Relaxed point defects in Ni5Si2 (Cccm)

Each is one defect in a periodic cell, named by the atoms that it adds and removes. Nearby atoms may have rearranged, and its site needn't be the most stable one. Unless it was free, the lattice is the bulk crystal's, which may come from another functional.

One interstitial Se atom (Ni60SeSi24), relaxed in r2SCAN with the lattice free:
85
Lattice="0.0739 -0.0491 9.8323 0.0356 -11.0961 0.0562 8.451 5.5452 -4.8795" pbc="T T T"
Ni 8.438 2.983 -3.585
Ni 8.027 -2.831 -3.529
Ni 4.773 -6.597 -2.42
Ni 6.557 -4.578 -2.446
Si 4.33 -4.292 -2.374
Si 7.17 1.316 -2.355
Si 6.98 4.247 -2.366
Ni 7.631 -0.902 -2.144
Ni 2.805 -3.033 -1.172
Ni 8.447 -3.038 -1.175
Ni 5.739 -2.566 -1.186
Ni 2.994 -8.162 -1.132
Ni 2.838 -5.611 -1.147
Ni 8.468 -5.59 -1.074
Ni 5.564 0.027 -1.144
Ni 5.635 2.56 -1.145
Ni 8.41 2.985 -1.11
Ni 2.465 0.407 -0.76
Ni 4.725 -4.469 0.039
Ni 7.596 0.964 0.033
Si 4.409 -6.799 0.079
Ni 0.958 -6.715 0.127
Si 1.357 -4.311 0.087
Si 6.97 -4.273 0.103
Si 1.594 -1.433 0.121
Si 7.152 -1.329 0.088
Si 1.303 -9.079 0.151
Ni 6.618 -6.591 0.155
Ni 3.937 -1.29 0.163
Si 4.227 1.279 0.203
Ni 0.247 -10.96 1.288
Ni 2.877 -5.583 1.316
Ni 2.843 -3.097 1.331
Ni 8.486 -3.044 1.307
Ni 5.756 -2.609 1.348
Ni 5.69 -0.021 1.325
Ni 5.77 2.546 1.315
Ni 8.459 2.937 1.316
Ni 3.045 -8.079 1.365
Ni 8.499 -5.579 1.359
Ni 7.651 -0.978 2.406
Si 4.395 -4.315 2.526
Si 7.234 1.276 2.533
Si 1.375 -6.815 2.556
Ni 4.829 -6.612 2.587
Ni 6.616 -4.572 2.623
Ni 0.984 -4.48 2.581
Si 4.178 -1.298 2.553
Ni 1.899 -1.233 2.577
Ni 3.967 1.135 2.625
Si 7.037 4.236 2.583
Se 1.715 -9.949 2.784
Ni 8.216 -2.948 3.69
Ni 2.886 -8.057 3.818
Ni 2.893 -5.579 3.779
Ni 2.961 -3.054 3.788
Ni 5.619 -2.572 3.788
Ni 5.735 -0.045 3.767
Ni 5.822 2.564 3.798
Si 4.447 -6.894 5.018
Ni 0.95 -6.603 4.983
Ni 4.804 -4.595 4.984
Si 1.386 -4.279 5.002
Si 6.997 -4.339 5.015
Si 1.547 -1.385 4.972
Si 7.179 -1.294 4.97
Ni 3.802 -1.057 5.049
Ni 7.665 0.982 4.957
Si 4.291 1.282 4.974
Ni 2.053 0.927 5.082
Ni 6.725 -6.593 5.185
Ni 2.873 -8.081 6.249
Ni 2.888 -5.605 6.224
Ni 2.951 -3.101 6.213
Ni 5.579 -2.593 6.219
Ni 5.796 -0.076 6.247
Ni 5.795 2.481 6.221
Ni 3.874 1.033 7.197
Ni 1.901 -1.193 7.281
Si 1.571 -9.786 7.355
Si 1.399 -6.902 7.477
Ni 1.022 -4.533 7.472
Si 4.16 -1.309 7.497
Ni 0.166 -11.094 8.71
Ni 0.093 -2.558 8.67
